Relaxed crystal structures

Rb2Hg3Se4 (Ibam), relaxed in r2SCAN+rVV10:
{"group": "Ibam", "cell": {"a": 6.432, "b": 11.748, "c": 14.472}, "sites": [["Rb", "8j", 0.228, 0.3799, 0], ["Hg", "4a", 0, 0, 0.25], ["Hg", "8g", 0, 0.3405, 0.25], ["Se", "16k", 0.2238, 0.1308, 0.1329]]}

HgGa2Se4 (I-4), relaxed in r2SCAN+rVV10:
{"group": "I-4", "cell": {"a": 5.758, "c": 10.797}, "sites": [["Hg", "2a", 0, 0, 0], ["Ga", "2b", 0, 0, 0.5], ["Ga", "2c", 0, 0.5, 0.25], ["Se", "8g", 0.2227, 0.2401, 0.6399]]}

Mg2GeSe4 (Pnma), relaxed in r2SCAN+rVV10:
{"group": "Pnma", "cell": {"a": 13.42, "b": 7.802, "c": 6.319}, "sites": [["Mg", "4a", 0, 0, 0], ["Mg", "4c", 0.2312, 0.25, 0.4965], ["Ge", "4c", 0.4117, 0.25, 0.9107], ["Se", "4c", 0.0719, 0.25, 0.7487], ["Se", "4c", 0.4074, 0.25, 0.2793], ["Se", "8d", 0.1686, 0.5143, 0.2448]]}

Hg4CdSe5 (I-4m2), relaxed in r2SCAN+rVV10:
{"group": "I-4m2", "cell": {"a": 4.342, "c": 30.657}, "sites": [["Hg", "4e", 0, 0, 0.1998], ["Hg", "4e", 0, 0, 0.4006], ["Cd", "2a", 0, 0, 0], ["Se", "2c", 0, 0.5, 0.25], ["Se", "4f", 0, 0.5, 0.0491], ["Se", "4f", 0, 0.5, 0.6496]]}

Cs2Hg3Se4 (Ibam), relaxed in r2SCAN+rVV10:
{"group": "Ibam", "cell": {"a": 6.459, "b": 12.157, "c": 14.738}, "sites": [["Cs", "8j", 0.2325, 0.3811, 0], ["Hg", "4a", 0, 0, 0.25], ["Hg", "8g", 0, 0.3377, 0.25], ["Se", "16k", 0.2181, 0.1331, 0.1384]]}

Hg4SiSe6 (Cc), relaxed in r2SCAN+rVV10:
{"group": "Cc", "cell": {"a": 12.896, "b": 7.464, "c": 12.807, "beta": 109.6}, "sites": [["Hg", "4a", 0, 0.0383, 0], ["Hg", "4a", 0.1178, 0.2994, 0.3466], ["Hg", "4a", 0.3045, 0.3844, 0.6945], ["Hg", "4a", 0.32, 0.0845, 0.0223], ["Si", "4a", 0.0558, 0.2374, 0.7596], ["Se", "4a", 0.097, 0.481, 0.6733], ["Se", "4a", 0.1283, 0.2781, 0.946], ["Se", "4a", 0.132, 0.0054, 0.2103], ["Se", "4a", 0.3132, 0.2638, 0.5035], ["Se", "4a", 0.371, 0.2536, 0.2173], ["Se", "4a", 0.4288, 0.2479, 0.8861]]}

Hg5Ga2Se8 (I-4m2), relaxed in r2SCAN+rVV10:
{"group": "I-4m2", "cell": {"a": 8.389, "c": 11.546}, "sites": [["Hg", "2a", 0, 0, 0], ["Hg", "8h", 0.2241, 0.7241, 0.25], ["Ga", "4f", 0, 0.5, 0.0005], ["Se", "8i", 0.2436, 0, 0.5956], ["Se", "8i", 0.265, 0, 0.1262]]}

HgIn2Se4 (I-4), relaxed in r2SCAN+rVV10:
{"group": "I-4", "cell": {"a": 5.878, "c": 11.588}, "sites": [["Hg", "2a", 0, 0, 0], ["In", "2b", 0, 0, 0.5], ["In", "2c", 0, 0.5, 0.25], ["Se", "8g", 0.2217, 0.2674, 0.6389]]}

Mg2GeSe4 (I-4), relaxed in r2SCAN+rVV10:
{"group": "I-4", "cell": {"a": 5.643, "c": 11.329}, "sites": [["Mg", "2a", 0, 0, 0], ["Mg", "2c", 0, 0.5, 0.25], ["Ge", "2b", 0, 0, 0.5], ["Se", "8g", 0.2109, 0.2543, 0.6297]]}
